Relaxed structures: P42/ncm AuI(001) on Pnma PbCl2(100)

9 cells of AuI(001) on 4 of PbCl2(100), with [010] along [021]; the film is strained by −0.2% and −0.3% in the plane and +0.5% along its normal. The learned potential PET-MAD placed the film on the substrate, for up to three pairs of terminations. DFT then relaxed up to 6 Å on each side of the interface, with the rest of the substrate held and the rest of the film rigid, and the same atoms of each slab alone.

The interface (54 Au, 80 Cl, 54 I and 40 Pb atoms), relaxed in r2SCAN+rVV10:
228
Lattice="9.048 9.0545 0 -9.048 9.0545 0 0 0 53.76" pbc="T T F"
Cl -5.647 5.973 6.821
Cl -1.123 5.973 6.821
Cl 3.401 5.974 6.821
Cl -1.123 15.028 6.821
Cl -7.913 8.734 7.668
Cl -3.389 8.734 7.668
Cl 1.135 8.734 7.668
Cl 5.659 8.734 7.668
Pb -3.371 5.901 8.487
Pb 1.153 5.901 8.487
Pb 5.677 5.901 8.487
Pb 1.153 14.956 8.487
Pb -5.66 10.028 8.944
Pb -1.137 10.028 8.944
Pb 3.387 10.028 8.944
Pb 7.911 10.028 8.944
Cl -1.133 3.805 9.464
Cl 3.391 3.805 9.464
Cl -1.133 12.86 9.464
Cl 3.391 12.86 9.464
Cl -5.653 7.614 10.426
Cl -1.129 7.614 10.426
Cl 3.395 7.614 10.426
Cl -1.129 16.669 10.426
Cl 1.133 1.461 10.841
Cl -3.391 10.516 10.841
Cl 1.133 10.516 10.841
Cl 5.657 10.516 10.841
Cl -3.394 5.219 11.719
Cl 1.13 5.219 11.719
Cl -3.394 14.273 11.719
Cl 1.13 14.273 11.719
Pb -7.917 8.178 12.431
Pb -3.393 8.178 12.431
Pb 1.131 8.178 12.431
Pb 5.655 8.178 12.431
Pb -1.131 3.651 12.613
Pb 3.393 3.651 12.613
Pb -1.131 12.705 12.613
Pb 3.393 12.705 12.613
Cl -5.655 9.733 13.337
Cl -1.131 9.733 13.337
Cl 3.393 9.733 13.337
Cl 7.917 9.733 13.337
Cl -5.655 5.996 14.25
Cl -1.131 5.996 14.25
Cl 3.393 5.996 14.25
Cl -1.131 15.05 14.25
Cl 1.131 3.059 14.577
Cl -3.393 12.113 14.577
Cl 1.131 12.113 14.577
Cl 5.655 12.113 14.577
Cl -7.917 8.376 15.49
Cl -3.393 8.376 15.49
Cl 1.131 8.376 15.49
Cl 5.655 8.376 15.49
Pb -3.393 5.404 16.214
Pb 1.131 5.404 16.214
Pb -3.393 14.458 16.214
Pb 1.131 14.458 16.214
Pb -5.655 9.931 16.396
Pb -1.131 9.931 16.396
Pb 3.393 9.931 16.396
Pb 7.917 9.931 16.396
Cl -1.131 3.848 17.12
Cl 3.393 3.848 17.12
Cl -1.131 12.903 17.12
Cl 3.393 12.903 17.12
Cl -5.655 7.586 18.034
Cl -1.131 7.586 18.034
Cl 3.393 7.586 18.034
Cl -1.131 16.64 18.034
Cl 1.131 1.469 18.36
Cl -3.393 10.523 18.36
Cl 1.131 10.523 18.36
Cl 5.655 10.523 18.36
Cl -3.393 5.206 19.274
Cl 1.131 5.206 19.274
Cl -3.393 14.261 19.274
Cl 1.131 14.261 19.274
Pb -7.917 8.178 19.998
Pb -3.393 8.178 19.998
Pb 1.131 8.178 19.998
Pb 5.655 8.178 19.998
Pb -1.134 3.598 20.097
Pb 3.381 3.596 20.095
Pb -1.143 12.664 20.095
Pb 3.397 12.661 20.097
Cl -5.647 9.729 20.882
Cl -1.123 9.725 20.89
Cl 3.385 9.726 20.892
Cl 7.914 9.732 20.867
Cl -5.623 5.924 21.749
Cl 3.363 5.945 21.727
Cl -1.114 5.952 21.725
Cl -1.151 14.971 21.751
Cl 1.141 3.025 22.139
Cl -3.399 12.1 22.138
Cl 1.143 12.116 22.139
Cl 5.673 12.102 22.139
Cl -7.914 8.26 23.012
Cl -3.39 8.306 23.117
Cl 5.673 8.282 23.073
Cl 1.139 8.339 23.206
Pb -3.367 5.448 23.631
Pb 1.119 5.433 23.62
Pb -3.431 14.502 23.634
Pb 1.127 14.504 23.648
Pb -1.213 1.328 24.022
Pb -5.74 10.396 24.035
Pb -1.203 10.481 23.999
Pb 3.276 10.47 24.011
Cl -1.101 4.101 24.907
Cl 3.31 4.114 24.912
Cl -1.184 13.304 24.909
Cl 3.429 13.276 24.91
Cl 5.596 10.478 25.622
Cl -3.418 10.59 25.623
Cl 1.07 10.778 25.621
Cl 1.08 1.215 25.665
I -1.867 6.1 28.43
I 4.489 6.077 28.405
I 1.281 15.113 28.397
I 7.423 9.193 28.53
I 1.311 3.259 28.598
I -4.854 9.162 28.555
I -1.65 12.035 28.552
I 4.248 12.088 28.569
I 1.332 8.963 28.657
Au -3.331 6.092 30.623
Au -0.363 6.097 30.617
Au 2.993 6.092 30.605
Au 5.933 6.083 30.612
Au -0.169 15.127 30.609
Au 2.741 15.132 30.61
Au -0.233 3.127 30.711
Au 2.847 3.121 30.714
Au -6.303 9.128 30.733
Au -3.317 9.097 30.698
Au -0.261 9.057 30.732
Au 2.906 9.059 30.74
Au 5.906 9.108 30.687
Au 8.871 9.14 30.716
Au -3.179 12.105 30.692
Au -0.182 12.07 30.724
Au 2.78 12.087 30.738
Au 5.782 12.127 30.705
I 1.322 6.105 32.636
I -4.825 6.077 32.789
I -1.803 9.071 32.85
I -1.642 15.123 32.793
I -1.748 3.104 32.852
I -7.773 9.136 32.911
I 4.43 9.084 32.87
I -4.682 12.139 32.852
I 1.292 12.065 32.901
I 1.303 3.065 35.58
I -1.713 6.083 35.58
I 4.319 6.083 35.58
I -4.729 9.101 35.58
I 1.303 9.101 35.58
I 7.335 9.101 35.58
I -1.713 12.119 35.58
I 4.319 12.119 35.58
I 1.303 15.137 35.58
Au 1.315 1.552 37.729
Au -1.701 4.57 37.729
Au 1.313 4.569 37.734
Au 4.331 4.57 37.729
Au -4.717 7.589 37.729
Au -1.703 7.587 37.734
Au 1.315 7.589 37.729
Au 4.329 7.587 37.734
Au 7.347 7.589 37.729
Au -4.719 10.605 37.734
Au -1.701 10.607 37.729
Au 1.313 10.605 37.734
Au 4.331 10.607 37.729
Au 7.345 10.605 37.734
Au -1.703 13.624 37.734
Au 1.315 13.625 37.729
Au 4.329 13.624 37.734
Au 1.313 16.642 37.734
I -1.698 3.061 39.882
I -4.715 6.079 39.882
I 1.317 6.079 39.882
I -7.731 9.097 39.882
I -1.698 9.097 39.882
I 4.333 9.097 39.882
I -4.715 12.116 39.882
I 1.318 12.116 39.882
I -1.698 15.134 39.882
I 1.315 3.061 42.613
I -1.701 6.079 42.613
I 4.331 6.079 42.613
I -4.717 9.097 42.613
I 1.315 9.097 42.613
I 7.347 9.097 42.613
I -1.701 12.116 42.613
I 4.331 12.116 42.613
I 1.315 15.134 42.613
Au -0.194 3.061 44.779
Au 2.826 3.058 44.778
Au -3.21 6.079 44.779
Au -0.19 6.076 44.778
Au 2.822 6.079 44.779
Au 5.842 6.076 44.778
Au -6.226 9.097 44.779
Au -3.206 9.094 44.778
Au -0.194 9.097 44.779
Au 2.826 9.094 44.778
Au 5.838 9.097 44.779
Au 8.858 9.094 44.778
Au -3.21 12.115 44.779
Au -0.19 12.112 44.778
Au 2.822 12.115 44.779
Au 5.842 12.112 44.778
Au -0.194 15.133 44.779
Au 2.826 15.13 44.778
I -1.7 3.054 46.947
I -4.716 6.072 46.947
I 1.316 6.072 46.947
I -7.732 9.091 46.947
I -1.7 9.091 46.947
I 4.332 9.091 46.947
I -4.716 12.109 46.947
I 1.316 12.109 46.947
I -1.7 15.127 46.947

The strained slab of P42/ncm AuI(001) alone (54 Au and 54 I atoms), relaxed in r2SCAN+rVV10:
108
Lattice="9.048 9.0545 0 -9.048 9.0545 0 0 0 32" pbc="T T F"
I 1.306 3.063 6.801
I -1.71 6.081 6.801
I 4.322 6.081 6.801
I -4.726 9.1 6.801
I 1.306 9.1 6.801
I 7.338 9.1 6.801
I -1.71 12.118 6.801
I 4.322 12.118 6.801
I 1.306 15.136 6.801
Au -0.2 3.06 8.958
Au 2.809 3.061 8.959
Au -3.215 6.078 8.958
Au -0.207 6.079 8.959
Au 2.816 6.079 8.958
Au 5.825 6.079 8.959
Au -6.231 9.097 8.958
Au -3.223 9.097 8.959
Au -0.2 9.097 8.958
Au 2.809 9.097 8.959
Au 5.832 9.097 8.958
Au 8.841 9.097 8.959
Au -3.215 12.115 8.958
Au -0.207 12.115 8.959
Au 2.816 12.115 8.958
Au 5.825 12.115 8.959
Au -0.2 15.133 8.958
Au 2.809 15.133 8.959
I -1.711 3.061 11.108
I -4.727 6.079 11.108
I 1.305 6.079 11.108
I -7.743 9.098 11.108
I -1.711 9.098 11.108
I 4.321 9.098 11.108
I -4.727 12.116 11.108
I 1.305 12.116 11.108
I -1.711 15.134 11.108
I 1.302 3.065 13.842
I -1.714 6.084 13.842
I 4.318 6.084 13.842
I -4.73 9.102 13.842
I 1.302 9.102 13.842
I 7.334 9.102 13.842
I -1.714 12.12 13.842
I 4.318 12.12 13.842
I 1.302 15.138 13.842
Au 1.314 1.553 15.991
Au -1.702 4.571 15.991
Au 1.311 4.57 15.996
Au 4.33 4.571 15.991
Au -4.718 7.589 15.991
Au -1.705 7.588 15.996
Au 1.314 7.589 15.991
Au 4.327 7.588 15.996
Au 7.346 7.589 15.991
Au -4.721 10.606 15.996
Au -1.702 10.607 15.991
Au 1.311 10.606 15.996
Au 4.33 10.607 15.991
Au 7.343 10.606 15.996
Au -1.705 13.624 15.996
Au 1.314 13.626 15.991
Au 4.327 13.624 15.996
Au 1.311 16.642 15.996
I -1.7 3.062 18.144
I -4.716 6.08 18.144
I 1.316 6.08 18.144
I -7.732 9.098 18.144
I -1.7 9.098 18.144
I 4.332 9.098 18.144
I -4.716 12.116 18.144
I 1.316 12.116 18.144
I -1.7 15.134 18.144
I 1.313 3.062 20.875
I -1.703 6.08 20.875
I 4.329 6.08 20.875
I -4.719 9.098 20.875
I 1.313 9.098 20.875
I 7.345 9.098 20.875
I -1.703 12.116 20.875
I 4.329 12.116 20.875
I 1.313 15.134 20.875
Au -0.196 3.061 23.041
Au 2.824 3.058 23.041
Au -3.212 6.079 23.041
Au -0.192 6.077 23.041
Au 2.82 6.079 23.041
Au 5.84 6.077 23.041
Au -6.228 9.098 23.041
Au -3.208 9.095 23.041
Au -0.196 9.098 23.041
Au 2.824 9.095 23.041
Au 5.836 9.098 23.041
Au 8.856 9.095 23.041
Au -3.212 12.116 23.041
Au -0.192 12.113 23.041
Au 2.82 12.116 23.041
Au 5.84 12.113 23.041
Au -0.196 15.134 23.041
Au 2.824 15.131 23.041
I -1.702 3.055 25.209
I -4.718 6.073 25.209
I 1.314 6.073 25.209
I -7.734 9.091 25.209
I -1.702 9.091 25.209
I 4.33 9.091 25.209
I -4.718 12.109 25.209
I 1.314 12.109 25.209
I -1.702 15.127 25.209

The interface (54 Au, 80 Cl, 54 I and 40 Pb atoms), relaxed in r2SCAN+rVV10:
228
Lattice="9.048 9.0545 0 -9.048 9.0545 0 0 0 56" pbc="T T F"
Cl -3.389 4.573 6.738
Cl 1.135 4.573 6.738
Cl -3.389 13.627 6.738
Cl 1.135 13.627 6.738
Pb -1.131 3.667 8.09
Pb 3.393 3.667 8.09
Pb -1.131 12.722 8.09
Pb 3.393 12.722 8.09
Cl -5.659 5.844 9.601
Cl -1.135 5.844 9.601
Cl 3.389 5.844 9.601
Cl -1.134 14.898 9.601
Cl 1.141 2.896 10.07
Cl -3.383 11.95 10.07
Cl 1.141 11.95 10.07
Cl 5.665 11.95 10.07
Cl -7.918 8.431 10.763
Cl -3.394 8.431 10.763
Cl 1.13 8.431 10.763
Cl 5.654 8.431 10.763
Pb -3.395 5.373 11.569
Pb 1.129 5.373 11.569
Pb -3.395 14.428 11.569
Pb 1.129 14.428 11.569
Pb -5.676 9.86 11.839
Pb -1.152 9.86 11.839
Pb 3.372 9.86 11.839
Pb 7.896 9.86 11.839
Cl -1.136 3.852 12.55
Cl 3.388 3.852 12.55
Cl -1.136 12.906 12.55
Cl 3.388 12.906 12.55
Cl -5.655 7.586 13.459
Cl -1.131 7.586 13.459
Cl 3.393 7.586 13.459
Cl -1.131 16.64 13.459
Cl 1.131 1.469 13.786
Cl -3.393 10.523 13.786
Cl 1.131 10.523 13.786
Cl 5.655 10.523 13.786
Cl -3.393 5.206 14.699
Cl 1.131 5.206 14.699
Cl -3.393 14.261 14.699
Cl 1.131 14.261 14.699
Pb -7.917 8.178 15.423
Pb -3.393 8.178 15.423
Pb 1.131 8.178 15.423
Pb 5.655 8.178 15.423
Pb -1.131 3.651 15.605
Pb 3.393 3.651 15.605
Pb -1.131 12.705 15.605
Pb 3.393 12.705 15.605
Cl -5.655 9.733 16.329
Cl -1.131 9.733 16.329
Cl 3.393 9.733 16.329
Cl 7.917 9.733 16.329
Cl -5.655 5.996 17.242
Cl -1.131 5.996 17.242
Cl 3.393 5.996 17.242
Cl -1.131 15.05 17.242
Cl 1.131 3.059 17.569
Cl -3.393 12.113 17.569
Cl 1.131 12.113 17.569
Cl 5.655 12.113 17.569
Cl -7.917 8.376 18.482
Cl -3.393 8.376 18.482
Cl 1.131 8.376 18.482
Cl 5.655 8.376 18.482
Pb -3.393 5.404 19.206
Pb 1.131 5.404 19.206
Pb -3.393 14.458 19.206
Pb 1.131 14.458 19.206
Pb -5.655 9.931 19.389
Pb -1.131 9.931 19.389
Pb 3.393 9.931 19.389
Pb 7.917 9.931 19.389
Cl -1.131 3.848 20.113
Cl 3.393 3.848 20.113
Cl -1.131 12.903 20.113
Cl 3.393 12.903 20.113
Cl -5.655 7.586 21.026
Cl -1.131 7.586 21.026
Cl 3.393 7.586 21.026
Cl -1.131 16.64 21.026
Cl 1.133 1.454 21.388
Cl -3.395 10.508 21.388
Cl 1.128 10.514 21.387
Cl 5.655 10.512 21.387
Cl -3.382 5.186 22.246
Cl 1.122 14.24 22.247
Cl 1.142 5.206 22.268
Cl -3.403 14.257 22.264
Pb -7.918 8.212 22.982
Pb -3.402 8.211 22.983
Pb 1.12 8.226 22.982
Pb 5.654 8.223 22.984
Pb -1.117 3.626 23.204
Pb 3.394 3.628 23.225
Pb -1.143 12.678 23.202
Pb 3.394 12.665 23.184
Cl -5.657 9.621 24.067
Cl -1.148 9.621 24.066
Cl 3.392 9.62 24.064
Cl 7.933 9.623 24.064
Cl -5.65 6.039 24.766
Cl -1.153 6.05 24.796
Cl 3.405 6.054 24.824
Cl -1.116 15.1 24.796
Cl 1.108 12.127 25.052
Cl 5.687 12.132 25.061
Cl 1.163 3.124 25.155
Cl -3.424 12.168 25.15
Pb -3.405 5.156 26.694
Pb 1.129 5.244 26.735
Pb 1.163 14.2 26.693
Pb -3.365 14.282 26.734
Cl 3.396 12.881 27.685
Cl -1.08 13.064 27.828
Cl -1.16 4.051 27.852
Cl 3.395 4.278 28.019
I -2.505 7.914 30.778
I 3.457 7.977 30.762
I 0.45 11.026 30.829
I 6.476 11.012 30.833
I 0.388 16.963 30.781
I 0.531 4.873 30.901
I -5.583 10.878 30.877
I -2.662 13.934 30.905
I 3.471 13.994 30.986
Au -1.072 1.894 32.995
Au -1.009 4.917 33.04
Au -7.159 7.919 32.96
Au -4.004 7.92 32.958
Au -1.018 7.931 32.956
Au 1.982 7.948 32.951
Au 4.933 7.947 32.952
Au -7.096 10.915 33.021
Au -4.073 10.918 33.022
Au -1.051 10.954 32.991
Au 1.945 10.973 32.993
Au 4.978 10.969 32.994
Au -1.119 13.974 33.042
Au -1.105 16.982 32.955
Au -4.028 4.937 33.093
Au 1.993 4.912 33.072
Au -4.125 13.969 33.075
Au 1.916 13.993 33.093
I -5.581 7.921 35.063
I 0.485 7.946 35.115
I 6.437 7.946 35.111
I 3.461 10.974 35.141
I 0.427 1.866 35.157
I -2.49 4.923 35.214
I -2.545 10.925 35.156
I 0.372 13.98 35.209
I 3.457 4.899 35.257
I 0.446 4.911 37.903
I -2.57 7.929 37.903
I 3.462 7.929 37.903
I -5.586 10.947 37.903
I 0.446 10.947 37.903
I 6.478 10.947 37.903
I -2.57 13.966 37.903
I 3.462 13.966 37.903
I 0.446 16.984 37.903
Au -2.561 3.397 40.057
Au 0.458 3.399 40.052
Au -5.577 6.415 40.057
Au -2.558 6.417 40.052
Au 0.455 6.415 40.057
Au 3.474 6.417 40.052
Au -8.593 9.434 40.057
Au -5.574 9.435 40.052
Au -2.561 9.434 40.057
Au 0.458 9.435 40.052
Au 3.471 9.434 40.057
Au 6.49 9.435 40.052
Au -5.577 12.452 40.057
Au -2.558 12.453 40.052
Au 0.455 12.452 40.057
Au 3.474 12.453 40.052
Au -2.561 15.47 40.057
Au 0.458 15.471 40.052
I 0.46 1.889 42.205
I -2.556 4.907 42.205
I 3.476 4.907 42.205
I -5.572 7.926 42.205
I 0.46 7.926 42.205
I 6.492 7.926 42.205
I -2.556 10.944 42.205
I 3.476 10.944 42.205
I 0.46 13.962 42.205
I 0.457 4.907 44.937
I -2.559 7.926 44.937
I 3.473 7.926 44.937
I -5.575 10.944 44.937
I 0.457 10.944 44.937
I 6.489 10.944 44.937
I -2.559 13.962 44.937
I 3.473 13.962 44.937
I 0.457 16.98 44.937
Au -1.048 1.886 47.102
Au -4.064 4.904 47.102
Au -1.052 4.907 47.102
Au 1.968 4.904 47.102
Au -7.08 7.922 47.102
Au -4.068 7.925 47.102
Au -1.048 7.922 47.102
Au 1.964 7.925 47.102
Au 4.984 7.922 47.102
Au -7.084 10.943 47.102
Au -4.064 10.94 47.102
Au -1.052 10.943 47.102
Au 1.968 10.94 47.102
Au 4.98 10.943 47.102
Au -4.068 13.961 47.102
Au -1.048 13.959 47.102
Au 1.964 13.961 47.102
Au -1.052 16.98 47.102
I 0.458 1.882 49.27
I -2.558 4.901 49.27
I 3.474 4.901 49.27
I -5.574 7.919 49.27
I 0.458 7.919 49.27
I 6.49 7.919 49.27
I -2.558 10.937 49.27
I 3.474 10.937 49.27
I 0.459 13.955 49.27
